Relaxed surfaces of CaGaN (P4/nmm)

Miller indices refer to the conventional cell with roughly a = 3.5 Å, c = 7.5 Å. A slab's termination, or an adsorbate's site, needn't be the most stable one. Unless it was free, the lattice is the bulk crystal's, which may come from another functional.

A (110) slab (10 Ca, 10 Ga and 10 N atoms), relaxed in r2SCAN+rVV10:
30
Lattice="5.0148 0 0 0 7.484 0 0 0 25.0496" pbc="T T F"
Ca 0 1.097 7.54
Ga 2.507 3.095 7.476
Ga 0 4.389 7.476
Ca 2.507 6.387 7.54
N 2.507 1.269 7.571
N 0 6.215 7.571
Ca 2.507 1.124 10.036
N 0 1.288 10.012
Ga 0 3.132 10.03
Ga 2.507 4.352 10.03
N 2.507 6.196 10.012
Ca 0 6.36 10.036
Ca 0 1.118 12.525
N 2.507 1.292 12.525
Ga 2.507 3.136 12.525
Ga 0 4.348 12.525
N 0 6.192 12.525
Ca 2.507 6.366 12.525
Ca 2.507 1.124 15.014
N 0 1.288 15.037
Ga 0 3.132 15.019
Ga 2.507 4.352 15.019
N 2.507 6.196 15.037
Ca 0 6.36 15.014
Ca 0 1.097 17.51
N 2.507 1.269 17.479
N 0 6.215 17.479
Ca 2.507 6.387 17.51
Ga 2.507 3.095 17.573
Ga 0 4.389 17.573

A (001) slab (4 Ca, 4 Ga and 4 N atoms), relaxed in r2SCAN+rVV10:
12
Lattice="3.546 0 0 0 3.546 0 0 0 27.7582" pbc="T T F"
Ca 2.659 2.659 7.514
N 0.886 0.886 7.681
Ga 0.886 0.886 9.525
Ga 2.659 2.659 10.749
N 2.659 2.659 12.59
Ca 0.886 0.886 12.763
Ca 2.659 2.659 14.995
N 0.886 0.886 15.168
Ga 0.886 0.886 17.009
Ga 2.659 2.659 18.233
N 2.659 2.659 20.077
Ca 0.886 0.886 20.244

A (111) slab (10 Ca, 10 Ga and 10 N atoms), relaxed in r2SCAN+rVV10:
30
Lattice="5.0148 0 0 2.5074 7.8928 0 0 0 26.5186" pbc="T T F"
Ga 5.015 3.772 7.485
N 5.015 5.465 8.154
Ca 2.507 5.668 8.199
Ca 5.015 7.742 8.84
N 2.507 7.852 8.931
Ga 5.015 1.768 9.229
Ga 2.507 2.892 9.946
N 2.507 4.667 10.453
Ca 5.015 4.828 10.542
Ca 2.507 6.981 11.23
N 5.015 7.129 11.267
Ga 2.507 0.982 11.857
Ga 5.015 2.126 12.268
N 5.015 3.876 12.849
Ca 2.507 4.047 12.915
Ca 5.015 6.162 13.604
N 2.507 6.334 13.669
Ga 5.015 0.191 14.251
Ga 2.507 1.335 14.662
N 2.507 3.081 15.251
Ca 5.015 3.229 15.289
Ca 2.507 5.382 15.976
N 5.015 5.543 16.066
Ga 5.015 7.318 16.573
Ga 5.015 0.549 17.29
N 5.015 2.358 17.588
Ca 2.507 2.468 17.678
Ca 5.015 4.542 18.32
N 2.507 4.745 18.365
Ga 2.507 6.438 19.033

A (223) slab (20 Ca, 20 Ga and 20 N atoms), relaxed in r2SCAN+rVV10:
60
Lattice="5.0148 0 0 2.5074 16.7518 0 0 0 27.9126" pbc="T T F"
Ga 5.015 3.091 7.951
N 5.015 4.856 8.426
Ca 2.507 5.092 8.484
Ga 2.507 11.165 8.596
Ca 5.015 7.055 9.404
N 2.507 7.17 9.498
N 2.507 12.755 9.482
Ca 5.015 12.953 9.548
Ga 2.507 2.223 9.701
Ga 2.507 8.929 10.026
Ca 2.507 14.927 10.475
N 2.507 3.83 10.628
N 5.015 15.027 10.563
Ca 5.015 4.006 10.794
Ga 5.015 9.957 10.896
Ga 2.507 0.037 11.06
N 5.015 11.65 11.641
Ca 2.507 6.026 11.685
N 5.015 6.159 11.74
Ca 2.507 11.805 11.761
Ga 5.015 1.01 12.076
Ga 5.015 7.812 12.553
Ca 5.015 13.852 12.731
N 2.507 13.989 12.79
N 5.015 2.685 12.865
Ca 2.507 2.84 12.924
Ga 2.507 8.884 13.098
Ga 2.507 15.629 13.636
Ca 5.015 4.859 13.938
N 2.507 10.54 13.91
N 2.507 5.017 14.002
Ca 5.015 10.699 13.975
Ga 5.015 16.68 14.277
Ga 2.507 6.674 14.815
Ca 2.507 12.718 14.988
N 5.015 12.873 15.047
N 2.507 1.568 15.123
Ca 5.015 1.705 15.182
Ga 5.015 7.745 15.359
Ga 5.015 14.548 15.836
Ca 2.507 3.752 16.151
N 5.015 9.399 16.173
Ca 2.507 9.531 16.228
N 5.015 3.908 16.272
Ga 2.507 15.521 16.853
Ga 5.015 5.601 17.017
Ca 5.015 11.551 17.119
N 5.015 0.531 17.35
N 2.507 11.727 17.284
Ca 2.507 0.631 17.437
Ga 2.507 6.628 17.886
Ga 2.507 13.334 18.212
Ca 5.015 2.605 18.364
N 2.507 2.803 18.43
N 2.507 8.388 18.415
Ca 5.015 8.502 18.509
Ga 2.507 4.392 19.317
Ca 2.507 10.466 19.428
N 5.015 10.702 19.486
Ga 5.015 12.467 19.962

A (212) slab (14 Ca, 14 Ga and 14 N atoms), relaxed in r2SCAN+rVV10:
42
Lattice="7.9291 0 0 1.5858 8.1283 0 0 0 25.4931" pbc="T T F"
Ga 1.309 4.6 7.497
Ca 6.973 2.378 7.638
N 1.229 2.949 8.289
N 6.963 0.361 8.539
Ga 8.356 6.711 8.787
Ga 6.097 5.298 9.017
Ca 3.547 3.05 9.133
Ca 1.266 0.68 9.208
N 5.955 3.511 9.506
N 3.538 0.906 10.032
Ca 5.951 1.24 10.547
Ca 8.352 3.669 10.519
Ga 2.75 5.887 10.484
Ga 5.191 7.252 10.453
N 2.802 4.15 11.132
N 0.412 1.462 11.436
Ga 7.481 6.464 11.936
Ca 5.153 4.287 11.956
Ca 2.79 1.888 12.114
Ga 1.992 7.88 12.138
N 7.514 4.737 12.59
N 5.173 2.069 12.903
Ca 1.967 4.919 13.379
Ga 4.351 7.055 13.355
Ca 7.533 2.52 13.537
Ga 5.205 0.343 13.557
N 4.346 5.345 14.057
N 1.955 2.657 14.361
Ca 6.735 5.567 14.946
Ga 2.007 0.919 15.009
Ca 4.334 3.137 14.974
Ga 9.082 7.683 15.04
N 1.219 5.9 15.461
N 6.732 3.296 15.987
Ca 3.491 6.127 16.285
Ca 1.211 3.757 16.36
Ga 6.59 1.509 16.476
Ga 4.33 0.095 16.707
N 5.723 6.446 16.954
N 3.528 3.857 17.204
Ca 5.714 4.428 17.855
Ga 3.449 2.207 17.996

A (112) slab (10 Ca, 10 Ga and 10 N atoms), relaxed in r2SCAN+rVV10:
30
Lattice="5.0148 0 0 0 9.0088 0 0 0 26.8365" pbc="T T F"
Ga 0 2.643 7.897
N 0 4.337 8.581
Ca 2.507 4.561 8.663
Ga 2.507 1.558 9.517
Ca 0 6.407 9.819
N 2.507 6.512 9.912
N 2.507 3.044 10.632
Ga 2.507 8.213 10.597
Ca 0 3.206 10.83
Ga 0 0.058 11.724
Ca 2.507 5.11 11.956
N 0 5.227 12.026
N 0 1.628 12.712
Ca 2.507 1.78 12.769
Ga 0 6.763 13.046
Ga 2.507 7.701 13.791
Ca 0 3.676 14.067
N 2.507 3.828 14.125
N 2.507 0.229 14.81
Ca 0 0.346 14.881
Ga 2.507 5.398 15.112
Ca 2.507 2.25 16.007
N 0 2.412 16.204
Ga 0 6.251 16.239
N 0 7.953 16.925
Ca 2.507 8.057 17.017
Ga 0 3.898 17.319
Ca 0 0.894 18.173
N 2.507 1.119 18.256
Ga 2.507 2.813 18.939

A (211) slab (14 Ca, 14 Ga and 14 N atoms), relaxed in r2SCAN+rVV10:
42
Lattice="7.9291 0 0 -3.1716 7.6502 0 0 0 25.5661" pbc="T T F"
Ca 3.812 2.135 7.603
Ga -1.779 4.359 8.009
N 0.614 7.596 8.094
Ga 0.417 5.807 8.183
N 5.999 2.555 8.322
Ca 6.021 0.163 8.816
Ca 0.379 2.466 9.141
Ga 2.73 4.674 9.384
N 2.765 2.833 9.645
N 0.351 0.197 9.657
Ga 5.149 6.022 9.775
Ca 2.755 0.45 10.245
Ca 5.151 2.833 10.653
Ga -0.391 4.978 10.984
N 5.156 0.48 11.129
N -0.38 3.158 11.341
Ga 1.958 6.317 11.489
Ca 7.531 0.779 11.884
Ca 1.981 3.153 12.165
Ga 4.335 5.284 12.528
N 2.002 0.8 12.679
N 4.342 3.473 12.887
Ga -1.163 6.639 13.038
Ca 4.362 1.121 13.401
Ca -1.188 3.494 13.682
Ga 1.214 5.607 14.077
N 6.723 1.115 14.226
N 1.187 3.793 14.437
Ga 3.563 6.946 14.582
Ca 1.192 1.44 14.913
Ca 3.588 3.824 15.321
Ga -1.977 5.901 15.791
N 3.578 1.44 15.922
N 5.993 4.076 15.909
Ga 0.442 7.25 16.183
Ca 5.964 1.808 16.425
Ca 0.322 4.11 16.75
N 0.344 1.718 17.244
Ga 2.754 6.117 17.383
N 2.557 4.328 17.472
Ga -2.978 7.565 17.557
Ca 2.532 2.139 17.963

A (113) slab (12 Ca, 12 Ga and 12 N atoms), relaxed in r2SCAN+rVV10:
36
Lattice="5.0148 0 0 2.5074 10.611 0 0 0 28.2999" pbc="T T F"
Ga 5.015 3.232 7.057
N 5.015 3.496 8.86
Ca 2.507 3.54 9
Ga 5.015 10.604 9.659
N 2.507 1.644 10.49
Ca 5.015 5.208 10.471
Ca 5.015 1.835 10.649
N 2.507 5.239 10.607
Ga 2.507 9.32 10.979
Ga 2.507 6.784 11.584
Ca 2.507 3.454 12.289
N 5.015 3.545 12.374
N 2.507 10.544 12.378
Ca 2.507 0.066 12.572
Ga 5.015 7.38 12.834
Ga 5.015 4.859 13.673
Ca 5.015 1.67 14.081
N 5.015 8.73 14.103
N 2.507 1.773 14.197
Ca 2.507 8.833 14.219
Ga 2.507 5.644 14.627
Ga 2.507 3.123 15.465
Ca 5.015 10.437 15.728
N 2.507 6.958 15.926
N 2.507 10.57 15.922
Ca 5.015 7.049 16.01
Ga 5.015 3.719 16.716
Ga 5.015 1.183 17.32
N 5.015 5.264 17.693
Ca 2.507 8.668 17.651
Ca 2.507 5.295 17.829
N 5.015 8.859 17.809
Ga 5.015 10.51 18.64
Ca 5.015 6.963 19.3
N 2.507 7.007 19.439
Ga 2.507 7.271 21.243

A (213) slab (16 Ca, 16 Ga and 16 N atoms), relaxed in r2SCAN+rVV10:
48
Lattice="7.9291 0 0 -1.5858 8.8681 0 0 0 27.0771" pbc="T T F"
Ga 6.241 5.409 7.119
Ca 3.755 3.636 8.003
N 5.963 4.291 8.535
Ga 2.773 6.689 8.763
N 3.769 1.81 9.235
Ca 0.344 4.56 9.391
Ga 3.58 0.092 9.742
N 2.734 5.078 9.667
Ca 6.007 2.228 9.832
Ga -0.244 7.657 10.308
N 0.346 2.613 10.627
Ca 5.192 5.435 10.583
Ca 2.768 3.008 11.069
N -0.362 6.015 11.158
Ga 0.407 0.935 11.353
Ga 4.316 8.434 11.542
N 5.169 3.402 11.888
Ca 2.007 6.245 11.943
Ca -0.386 3.934 12.51
N 4.363 6.831 12.463
Ga 2.731 0.388 12.905
Ga 5.166 1.835 12.872
N 1.99 4.242 13.234
Ca -1.198 7.121 13.292
Ca 4.37 4.789 13.785
N 1.182 7.668 13.843
Ga 7.52 1.208 14.205
Ga 2.027 2.654 14.172
N 6.738 5.08 14.614
Ca 3.557 7.976 14.567
Ca 1.165 5.665 15.134
N 5.931 8.508 15.189
Ga 6.785 3.476 15.535
Ga 4.351 2.107 15.724
N 3.534 5.895 15.919
Ca 1.989 0.034 16.008
N 4.411 0.429 16.45
Ca 5.909 6.475 16.494
Ga 3.416 4.253 16.769
Ca 6.68 0.814 17.245
Ga 1.178 2.95 17.335
N 0.437 6.832 17.41
Ca 2.827 7.351 17.686
N 0.989 1.232 17.843
Ga 0.399 5.222 18.314
N 5.137 7.62 18.542
Ca -0.583 8.274 19.074
Ga 4.86 6.502 19.958

A (313) slab (20 Ca, 20 Ga and 20 N atoms), relaxed in r2SCAN+rVV10:
60
Lattice="8.2816 0 0 -1.5183 11.1101 0 0 0 26.1619" pbc="T T F"
Ca 3.066 10.323 7.626
Ga 1.97 1.035 7.737
N 3.618 1.129 8.536
N 5.055 10.575 8.543
Ca 2.997 6.752 8.648
Ga 0.315 8.745 8.782
Ga -1.447 10.688 8.825
N 2.117 8.836 9.299
Ca 5.854 1.475 9.517
N 5.031 6.982 9.504
Ga 6.826 7.057 9.568
Ca 3.097 3.224 9.698
Ga 0.35 5.182 9.862
N 2.123 5.41 10.372
Ca 4.426 9.142 10.388
Ca 1.56 10.997 10.612
N 5.188 3.496 10.656
Ga 0.456 1.735 10.823
Ga 6.909 3.822 11.205
Ca 4.415 5.704 11.441
N 2.151 2.023 11.526
N 5.248 0.168 11.573
Ca 1.562 7.59 11.62
Ga -1.008 9.453 11.788
Ga 6.928 0.384 12.322
N 0.676 9.695 12.515
Ca 4.368 2.299 12.565
N 3.733 7.869 12.585
Ca 1.557 4.176 12.652
Ga 7.255 6.049 12.922
Ga 5.443 8.136 13.24
Ca 2.859 10.008 13.51
Ca 1.567 0.775 13.597
N 3.74 4.49 13.647
N 0.684 6.316 13.577
Ga 7.289 2.69 13.84
Ga 5.425 4.731 14.374
Ca 2.854 6.595 14.542
N 3.784 1.052 14.636
N 0.687 2.907 14.589
Ca 0.001 8.481 14.721
Ga 5.789 10.362 14.957
Ga 5.478 1.34 15.339
Ca 2.856 3.188 15.55
N -0.771 10.688 15.506
Ca -0.01 5.043 15.774
N 2.294 8.775 15.79
Ga 4.067 9.003 16.3
Ca 1.32 10.96 16.464
Ca 0.081 1.6 16.645
Ga 5.872 7.127 16.594
N -0.615 7.202 16.658
N 2.3 5.349 16.863
Ga 5.863 3.497 17.337
Ga 4.102 5.439 17.38
Ca 1.419 7.433 17.514
N 2.317 1.945 17.626
N 7.643 3.61 17.619
Ga 3.965 2.039 18.425
Ca 1.35 3.861 18.535

A (312) slab (20 Ca, 20 Ga and 20 N atoms), relaxed in r2SCAN+rVV10:
60
Lattice="9.0088 0 0 3.4258 9.7247 0 0 0 26.4016" pbc="T T F"
Ca 7.315 8.376 7.653
Ga 10.488 7.647 8.22
N 5.436 7.336 8.294
Ga 3.821 6.557 8.507
N 8.841 6.929 8.627
Ca 2.419 1.932 8.699
Ga 7.939 0.171 9.136
Ga 5.548 1.172 9.141
N 0.566 0.888 9.286
Ca 6.78 5.714 9.323
N 3.944 0.265 9.432
Ca 9.921 5.067 9.777
Ga 4.031 4.317 10.155
Ca 5.272 8.807 10.236
N 7.969 3.987 10.464
N 2.486 3.357 10.575
Ga 6.445 3.015 10.74
Ca 8.581 8.131 10.79
Ca 9.435 2.189 11.309
Ga 2.658 7.287 11.257
N 6.583 6.984 11.441
Ca 3.729 1.509 11.825
N 10.11 6.413 11.763
Ga 5.037 6.101 11.973
Ga 6.77 0.735 12.324
N 1.736 0.348 12.489
Ca 8.07 5.268 12.502
N 8.664 9.537 12.796
Ca 2.338 4.557 12.9
Ga 3.605 9.187 12.947
Ga 5.404 3.743 13.454
Ca 6.671 8.373 13.502
N 9.354 3.393 13.605
N 3.847 2.858 13.913
Ca 9.948 7.662 13.899
Ga 7.822 2.47 14.078
Ga 3.972 6.829 14.429
Ca 1.854 1.696 14.577
N 7.908 6.517 14.638
N 2.426 5.946 14.961
Ca 5.157 1.016 15.092
Ga 6.351 5.643 15.145
Ca 9.437 4.799 15.611
Ga 8.147 0.191 15.661
N 6.523 9.573 15.826
N 10.049 8.943 15.938
Ca 3.737 4.123 16.165
Ga 4.978 8.612 16.247
Ca 8.096 7.863 16.625
N 1.639 2.94 16.969
N 5.017 2.317 17.116
Ca 11.238 7.216 17.079
Ga 9.044 2.033 17.26
Ga 6.652 3.034 17.265
Ca 3.164 1.273 17.703
N 9.177 6.001 17.774
Ga 5.188 6.373 17.895
N 3.573 5.594 18.107
Ga 7.53 5.283 18.182
Ca 1.694 4.554 18.748
